Relaxed surfaces of GaGeO3 (P-31m)

Miller indices refer to the conventional cell with roughly a = 5.0 Å, c = 5.9 Å. A slab's termination, or an adsorbate's site, needn't be the most stable one. Unless it was free, the lattice is the bulk crystal's, which may come from another functional.

A (0001) slab (6 Ga, 6 Ge and 18 O atoms), relaxed in r2SCAN:
30
Lattice="4.956 0 0 -2.478 4.292 0 0 0 29.0586" pbc="T T F"
Ge 0 0 6.931
O 3.282 0 7.601
O 0.837 1.449 7.601
O -1.641 2.843 7.601
Ga 2.478 1.431 8.688
Ga 0 2.861 8.688
O 1.677 0 9.784
O -0.839 1.452 9.784
O 1.639 2.84 9.784
Ge 0 0 10.398
Ge 0 0 12.816
O 3.282 0 13.438
O 0.837 1.45 13.438
O -1.641 2.842 13.438
Ga 2.478 1.431 14.529
Ga 0 2.861 14.529
O 1.674 0 15.621
O -0.837 1.45 15.621
O 1.641 2.842 15.621
Ge 0 0 16.243
Ge 0 0 18.66
O 3.279 0 19.275
O 0.839 1.452 19.275
O -1.639 2.84 19.275
Ga 2.478 1.431 20.37
Ga 0 2.861 20.37
O 1.674 0 21.457
O -0.837 1.449 21.457
O 1.641 2.843 21.457
Ge 0 0 22.128

A (2-1-12) slab (12 Ga, 12 Ge and 36 O atoms), relaxed in r2SCAN:
60
Lattice="7.6633 0 0 0 8.5841 0 0 0 27.3566" pbc="T T F"
O 7.524 0 6.222
Ge 7.534 0 7.842
O 1.454 4.292 8.2
O 7.556 1.485 8.833
O 7.556 7.099 8.833
O 2.71 1.425 9.017
Ga 1.436 2.702 8.97
Ga 1.436 5.882 8.97
O 2.71 7.159 9.017
Ge 2.544 0 10.025
Ge 4.896 4.292 10.257
O 5.947 0 10.725
Ga 7.259 1.45 10.811
O 0.98 2.872 10.838
O 0.98 5.712 10.838
Ga 7.259 7.134 10.811
O 0.948 0 10.877
O 5.911 2.859 10.877
O 5.911 5.725 10.877
Ge 4.375 0 11.603
Ge 0.913 4.292 11.908
O 4.336 4.292 12.532
O 4.372 1.426 12.687
O 4.372 7.158 12.687
O 7.128 1.427 12.825
Ga 5.785 2.832 12.79
Ga 5.785 5.752 12.79
O 7.128 7.157 12.825
O 7.106 4.292 12.9
Ge 2.767 4.292 13.468
Ge 7.052 0 13.889
O 2.714 0 14.457
O 2.692 2.865 14.532
O 2.692 5.719 14.532
Ga 4.034 1.46 14.566
Ga 4.034 7.124 14.566
O 5.447 2.866 14.67
O 5.447 5.718 14.67
O 5.483 0 14.824
Ge 1.244 0 15.449
Ge 5.445 4.292 15.754
O 1.177 1.42 16.518
O 3.909 1.433 16.479
Ga 2.561 2.842 16.546
O 1.208 4.292 16.48
Ga 2.561 5.742 16.546
O 1.177 7.164 16.518
O 3.909 7.151 16.479
O 3.873 4.292 16.632
Ge 4.924 0 17.1
Ge 7.276 4.292 17.332
O 7.11 2.867 18.339
O 7.11 5.717 18.339
Ga 0.72 1.59 18.387
Ga 0.72 6.994 18.387
O 2.264 2.807 18.524
O 2.264 5.777 18.524
O 0.702 0 19.157
Ge 2.286 4.292 19.515
O 2.296 4.292 21.135

A (10-10) slab (6 Ga, 6 Ge and 18 O atoms), relaxed in r2SCAN:
30
Lattice="4.956 0 0 0 5.845 0 0 0 25.4241" pbc="T T F"
O 1.425 1.141 6.913
O 3.531 4.704 6.913
Ga 0 0 7.191
Ge 2.334 1.707 8.332
Ge 2.622 4.138 8.332
O 4.034 1.101 8.427
O 0.922 4.744 8.427
Ga 0 0 9.896
O 1.597 1.102 9.863
O 3.359 4.743 9.863
Ga 2.478 0 11.268
O 4.105 1.097 11.269
O 0.851 4.748 11.269
O 1.667 1.085 12.712
Ge 4.954 1.717 12.712
Ge 0.002 4.128 12.712
O 3.289 4.76 12.712
Ga 2.478 0 14.156
O 4.105 1.097 14.155
O 0.851 4.748 14.155
Ga 0 0 15.528
O 1.597 1.102 15.561
O 3.359 4.743 15.561
O 4.034 1.101 16.997
O 0.922 4.744 16.997
Ge 2.334 1.707 17.092
Ge 2.622 4.138 17.092
Ga 0 0 18.233
O 1.425 1.141 18.512
O 3.531 4.704 18.512

A (11-24) slab (18 Ga, 18 Ge and 54 O atoms), relaxed in r2SCAN:
90
Lattice="8.5841 0 0 0 11.507 0 0 0 25.2683" pbc="T T F"
O 3.618 9.758 6.572
O 1.927 0.993 6.983
Ga 2.177 10.755 6.965
O 0.694 9.772 7.204
O 6.432 9.494 7.577
O 7.586 0.492 7.658
Ge 0.015 5.022 7.87
Ge 4.711 9.571 7.932
O 7.216 3.823 8.037
O 1.492 3.967 8.018
Ge 7.9 10.335 8.123
O 4.332 4.095 8.175
Ga 1.638 2.106 8.317
Ga 7.249 1.993 8.532
O 4.241 11.134 8.725
Ge 4.36 7.434 9.24
Ga 5.691 4.264 9.339
Ga 2.99 4.386 9.334
O 0.004 6.191 9.258
O 5.751 6.297 9.321
O 2.898 6.387 9.271
O 0.186 2.149 9.63
O 2.942 2.107 9.595
O 5.765 2.084 9.572
Ge 4.335 1.063 9.785
Ge 8.494 9.459 10.427
Ga 1.455 6.479 10.583
O 1.409 8.454 10.555
O 7.176 4.376 10.687
O 1.533 4.47 10.685
Ga 7.138 6.381 10.659
O 7.098 8.347 10.654
O 4.32 4.397 10.84
O 4.298 8.399 10.764
Ge 0.107 3.432 10.952
O 8.577 10.573 11.83
Ge 4.298 0.06 11.932
O 5.728 10.499 11.925
O 0.02 6.513 11.95
Ga 2.857 8.534 12.027
O 2.86 10.51 11.962
O 5.759 6.508 12.122
O 2.816 6.566 12.055
Ga 5.718 8.491 12.073
Ge 4.268 5.519 12.191
O 7.117 1.196 13.146
Ge 0.024 2.185 13.077
O 1.476 1.138 13.214
Ga 1.435 10.677 13.242
Ga 7.158 10.719 13.196
O 4.272 1.191 13.318
Ge 8.578 7.644 13.336
O 1.432 8.701 13.307
O 7.148 8.712 13.343
O 4.299 8.637 13.438
Ge 4.185 4.272 14.316
O 8.556 3.306 14.428
O 8.578 10.812 14.504
Ga 5.738 1.323 14.609
O 2.76 3.234 14.583
O 5.7 3.328 14.581
O 5.778 10.864 14.614
Ga 2.837 1.224 14.685
O 2.883 10.757 14.713
Ge 4.382 9.752 14.842
Ge 8.541 6.641 15.484
O 4.106 5.554 15.638
O 1.35 5.596 15.673
O 7.111 5.62 15.696
O 7.125 1.407 15.947
Ga 1.302 3.318 15.934
Ga 7.185 3.44 15.929
Ge 8.516 0.269 16.028
O 1.394 1.317 15.997
O 4.288 1.512 16.011
O 0.051 8.076 16.543
Ga 5.627 5.711 16.737
Ga 2.654 5.597 16.951
O 8.544 3.609 17.093
Ge 4.976 8.876 17.145
O 5.66 3.881 17.232
O 2.8 3.736 17.251
Ge 8.165 9.64 17.336
Ge 4.277 2.682 17.398
O 5.29 7.211 17.61
O 6.444 9.716 17.691
O 3.598 9.439 18.064
O 2.365 6.711 18.285
Ga 2.115 8.456 18.303
O 0.674 9.453 18.696

A (2-1-11) slab (40 Ga, 40 Ge and 120 O atoms), relaxed in r2SCAN:
200
Lattice="7.6633 0 0 -3.7589 28.4455 0 0 0 26.2904" pbc="T T F"
Ge 5.53 11.482 7.556
O -1.145 21.728 7.58
O 1.783 14.355 7.692
O 4.953 7.042 7.848
O 3.984 17.347 7.808
Ge 0.172 4.995 7.948
O -1.072 9.688 8.006
O 3.677 4.429 8.217
O 0.691 23.823 8.203
O 2.059 1.99 8.296
O 1.116 11.397 8.334
Ge 2.944 18.676 8.339
O 3.35 20.344 8.328
O 2.472 25.997 8.303
Ga 0.669 13.134 8.429
O -1.683 19.098 8.429
Ga 4.893 8.707 8.534
Ga 1.492 15.881 8.541
Ga -2.406 20.842 8.478
Ga -1.015 23.243 8.531
Ga 3.475 6.258 8.578
O -1.224 12.865 8.664
O 1.471 17.817 8.705
O -2.931 27.916 8.74
O 2.931 8.242 8.842
O 4.437 10.609 8.793
O -0.322 15.749 8.763
O 6.206 0.978 8.886
Ga 0.391 1.632 8.897
O 1.467 5.858 8.892
O -0.166 3.479 9.012
O -2.961 22.784 8.996
Ga 2.877 27.586 8.956
Ge 5.238 17.718 9.069
O -1.615 25.223 9.132
Ge 2.995 3.183 9.188
Ge 0.128 10.236 9.198
Ge 1.753 24.69 9.229
O 0.061 27.603 9.177
Ge -1.539 26.983 9.275
Ge 4.901 1.866 10.118
Ge 1.924 8.929 10.098
O 3.643 18.418 10.141
Ge 3.661 23.461 10.23
Ge -1.045 16.215 10.252
O 0.717 13.462 10.381
O 2.224 15.845 10.358
O 3.643 6.137 10.531
O 5.23 8.584 10.462
O -0.911 10.96 10.518
O -2.312 20.597 10.523
O -0.65 22.915 10.532
O 2.038 3.784 10.611
Ga -1.194 12.881 10.598
O 0.811 25.337 10.642
Ga 4.811 10.519 10.668
O 0.472 1.448 10.792
Ga 1.742 5.724 10.822
Ga 1.863 17.712 10.826
O 2.691 27.484 10.826
Ga 0.095 3.43 10.946
Ga 3.528 20.192 10.935
O 4.563 12.485 11.006
Ga -1.014 24.755 10.963
Ga 0.746 27.216 10.981
O -0.215 5.328 11.147
O 2.95 10.05 11.098
O -1.605 14.82 11.139
O 1.628 19.649 11.14
O 5.874 2.903 11.208
O 1.387 7.603 11.176
O 0.025 17.295 11.215
O -1.44 26.829 11.214
O 4.298 0.637 11.314
O 3.11 22.021 11.253
Ge 1.752 14.437 11.417
O -2.925 24.392 11.356
Ge 4.595 7.281 11.497
Ge -1.282 21.614 11.554
Ge 7.35 0.247 11.833
Ge 3.605 13.146 12.344
Ge 6.407 6.046 12.412
Ge 0.598 20.319 12.466
O -0.886 12.736 12.606
O 5.096 10.343 12.663
O 0.711 15.11 12.705
O 2.296 17.48 12.723
Ge -2.314 27.455 12.734
O 1.946 5.586 12.827
O 3.566 7.949 12.799
O 3.843 19.866 12.811
O 0.256 3.245 12.869
O -2.264 22.252 12.899
O -0.71 24.636 12.873
O 0.907 26.978 12.917
Ga 3.238 9.859 13.002
Ga -1.161 14.588 13.037
O 6.322 0.931 13.063
Ga 1.664 7.477 13.101
Ga 0.402 16.978 13.127
Ga 5.999 2.885 13.189
O 1.341 9.431 13.227
Ga 3.502 21.829 13.164
Ga 4.425 0.503 13.288
Ga -2.597 24.22 13.253
O -0.256 7.116 13.422
O 2.997 11.83 13.373
O 4.614 14.171 13.417
O -1.495 16.555 13.391
O 4.097 2.412 13.491
O 5.717 4.776 13.463
O 0.061 18.941 13.479
O 2.567 0.018 13.627
Ge -1.445 11.353 13.556
O 1.608 21.327 13.567
O 3.194 23.697 13.585
O -2.873 26.072 13.684
Ge 3.306 18.489 13.824
Ge 1.256 4.315 13.879
Ge 0.299 25.661 13.946
Ge 0.313 10.114 14.457
Ge 5.186 17.193 14.737
Ge 3.068 3.08 14.793
O -0.833 14.416 14.935
Ge 2.152 24.37 14.873
O 3.366 9.724 14.976
O 0.794 16.787 15.037
O 6.276 2.758 15.115
O 0.215 5.034 15.143
O 1.789 7.459 15.082
O 5.344 11.979 15.076
O 3.879 21.512 15.075
O 4.713 0.312 15.192
O 2.277 19.158 15.151
O -2.154 23.987 15.152
Ga -0.095 6.931 15.344
Ga 3.158 11.591 15.309
Ga 4.919 14.052 15.327
O -0.659 26.322 15.284
Ga 0.376 18.616 15.355
Ga 5.922 4.637 15.468
O -0.472 8.914 15.499
O 1.214 11.323 15.464
Ga 2.041 21.096 15.464
O 3.093 13.47 15.648
Ga -0.907 28.288 15.623
O 5.625 6.578 15.679
Ga -2.565 25.927 15.693
O 2.433 1.778 15.829
O 4.02 4.224 15.759
O 4.554 15.892 15.758
O -1.447 18.211 15.768
O -2.848 27.847 15.773
O 1.681 22.962 15.932
O 3.188 25.345 15.909
Ge -2.714 22.592 16.039
Ge 0.244 15.346 16.061
O 0.262 20.389 16.15
Ge 5.739 1.433 16.192
Ge 2.763 8.495 16.173
Ge 5.443 11.824 17.016
Ge 7.535 0.125 17.092
Ge 4.668 7.179 17.102
O 3.844 11.205 17.113
Ge 2.152 14.117 17.062
O 5.52 13.584 17.158
Ge -1.334 21.089 17.221
O 0.166 6.883 17.278
Ga 1.027 11.221 17.334
O -0.798 16.023 17.294
O 4.732 2.12 17.448
O 6.196 4.504 17.398
Ga -0.391 8.73 17.394
O 1.458 9.383 17.404
O 4.226 23.058 17.527
O -0.533 28.198 17.497
O -0.828 10.891 17.55
O 2.433 20.99 17.586
O -2.535 25.942 17.626
Ga 4.189 4.104 17.712
Ga 2.412 22.926 17.75
Ga 2.77 1.655 17.757
Ga 4.92 15.564 17.76
Ga -1.353 17.965 17.813
O -2.076 19.709 17.862
Ga 3.235 25.673 17.862
O 5.604 8.371 17.995
O 1.432 12.811 17.987
O 0.554 18.463 17.963
Ge 0.961 20.131 17.951
O 2.789 27.41 17.956
O 3.986 5.933 18.073
O 3.214 14.984 18.088
O 1.072 0.674 18.285
Ge -0.172 5.367 18.343
O 2.71 3.32 18.442
O -0.079 21.46 18.482
O 2.121 24.452 18.599
O 5.05 17.079 18.71
Ge -1.625 27.325 18.734
